Relaxed structures from a DFT study of the aqueous cleavage of the Ge-H bond of Ge(GeH3)2(SiH3)-H (a cluster model of SiGe) by F⁻; 3 further explicit waters

They can include metastable forms and fragments. Learned potentials proposed many of the starting structures.

The reactants' complex (1 F, 3 Ge, 16 H, 3 O and 1 Si atoms, charge -1, singlet), relaxed in B3LYP-D4 in a continuum of water:
24
pbc="F F F"
Si 1.544 -0.54 3.193
Ge 0.586 -0.191 1.032
Ge 1.823 1.546 -0.151
Ge 0.635 -2.28 -0.224
H -0.883 0.26 1.219
F -2.392 0.889 -1.906
O -1.743 2.815 -0.298
O -0.503 0.161 -3.518
O -3.014 -1.185 -0.478
H 0.804 -1.588 3.945
H 2.958 -0.978 3.052
H 1.523 0.712 3.997
H 1.306 1.728 -1.591
H 1.714 2.898 0.585
H 3.315 1.155 -0.217
H 0.16 -2.089 -1.678
H 2.079 -2.824 -0.262
H -0.263 -3.347 0.438
H -1.283 2.381 0.435
H -1.986 2.068 -0.915
H 0.017 -0.485 -3.017
H -1.227 0.439 -2.889
H -2.4 -1.161 0.271
H -2.77 -0.384 -1.022

The products' complex (1 F, 3 Ge, 16 H, 3 O and 1 Si atoms, charge -1, singlet), relaxed in B3LYP-D4 in a continuum of water:
24
pbc="F F F"
Si 0.362 -2.602 1.655
Ge 0.476 -0.575 0.404
Ge 2.243 -0.314 -1.245
Ge -0.505 1.43 1.379
H -2.935 -1.643 1.721
F 2.07 -0.205 1.827
O -1.327 1.155 -2.475
O 0.641 3.005 -1.981
O -0.922 -0.962 -0.949
H 0.064 -2.317 3.084
H 1.662 -3.324 1.593
H -0.689 -3.535 1.156
H 1.72 -0.301 -2.7
H 3.029 0.994 -1.011
H 3.255 -1.478 -1.127
H 0.427 2.65 1.183
H -0.709 1.259 2.903
H -1.878 1.793 0.764
H -1.2 0.346 -1.889
H -2.175 1.532 -2.197
H -0.064 2.326 -2.125
H 0.929 2.864 -1.067
H -2.719 -0.922 1.602
H -1.757 -1.178 -0.506

A reactant or product on its own (1 F, 3 Ge, 9 H and 1 Si atoms, singlet), relaxed in B3LYP-D4 in a continuum of water:
14
pbc="F F F"
F -1.268 1.841 0.357
Ge -0.226 0.357 0.059
Si 1.659 1.285 -1.108
Ge 0.246 -0.494 2.306
Ge -1.676 -1.104 -1.266
H 2.604 0.188 -1.439
H 1.205 1.942 -2.361
H 2.344 2.284 -0.248
H -1.075 -0.842 3.017
H 1.009 0.562 3.13
H 1.109 -1.764 2.181
H -0.898 -2.385 -1.623
H -2.923 -1.478 -0.443
H -2.111 -0.392 -2.561
